Relaxed crystal structures

Fe2ON (Cm), relaxed in r2SCAN+rVV10:
{"group": "Cm", "cell": {"a": 5.415, "b": 3.246, "c": 5.143, "beta": 99.12}, "sites": [["Fe", "2a", 0, 0, 0], ["Fe", "2a", 0.274, 0, 0.4532], ["O", "2a", 0.3201, 0, 0.8514], ["N", "2a", 0.9229, 0, 0.3548]]}

Mn2ON (Cm), relaxed in r2SCAN+rVV10:
{"group": "Cm", "cell": {"a": 5.387, "b": 3.179, "c": 5.436, "beta": 94.7}, "sites": [["Mn", "2a", 0, 0, 0], ["Mn", "2a", 0.3011, 0, 0.4711], ["O", "2a", 0.3206, 0, 0.8384], ["N", "2a", 0.9529, 0, 0.3588]]}

MnOF2 (Cmc21), relaxed in r2SCAN+rVV10:
{"group": "Cmc2_1", "cell": {"a": 2.85, "b": 13.156, "c": 4.535}, "sites": [["Mn", "4a", 0, 0.1701, 0], ["O", "4a", 0, 0.2572, 0.3478], ["F", "4a", 0, 0.0814, 0.7207], ["F", "4a", 0, 0.6011, 0.1881]]}

RuOF2 (Cmc21), relaxed in r2SCAN+rVV10:
{"group": "Cmc2_1", "cell": {"a": 3.114, "b": 13.414, "c": 4.483}, "sites": [["Ru", "4a", 0, 0.168, 0], ["O", "4a", 0, 0.2681, 0.3113], ["F", "4a", 0, 0.0686, 0.7174], ["F", "4a", 0, 0.6038, 0.2114]]}

TcOF2 (Cmc21), relaxed in r2SCAN+rVV10:
{"group": "Cmc2_1", "cell": {"a": 3.13, "b": 13.313, "c": 4.63}, "sites": [["Tc", "4a", 0, 0.1658, 0], ["O", "4a", 0, 0.2645, 0.3304], ["F", "4a", 0, 0.0722, 0.6986], ["F", "4a", 0, 0.5966, 0.1923]]}

RuOF2 (C2/m), relaxed in r2SCAN+rVV10:
{"group": "C2/m", "cell": {"a": 10.052, "b": 3.116, "c": 6.293, "beta": 108.41}, "sites": [["Ru", "2a", 0, 0, 0], ["Ru", "2d", 0, 0.5, 0.5], ["O", "4i", 0.489, 0, 0.1924], ["F", "4i", 0.1931, 0, 0.1317], ["F", "4i", 0.1304, 0, 0.5505]]}

RuOF2 (Pm), relaxed in r2SCAN+rVV10:
{"group": "Pm", "cell": {"a": 7.025, "b": 3.108, "c": 4.507, "beta": 100.4}, "sites": [["Ru", "1a", 0.8415, 0, 0.9579], ["Ru", "1b", 0.1583, 0.5, 0.547], ["O", "1a", 0.0314, 0, 0.3277], ["O", "1b", 0.9682, 0.5, 0.8098], ["F", "1a", 0.6534, 0, 0.6169], ["F", "1b", 0.7093, 0.5, 0.1223], ["F", "1b", 0.3454, 0.5, 0.3106], ["F", "1a", 0.2885, 0, 0.789]]}

OsOF2 (Cmc21), relaxed in r2SCAN+rVV10:
{"group": "Cmc2_1", "cell": {"a": 3.195, "b": 13.291, "c": 4.493}, "sites": [["Os", "4a", 0, 0.1683, 0], ["O", "4a", 0, 0.2685, 0.3151], ["F", "4a", 0, 0.0687, 0.7074], ["F", "4a", 0, 0.6025, 0.2011]]}
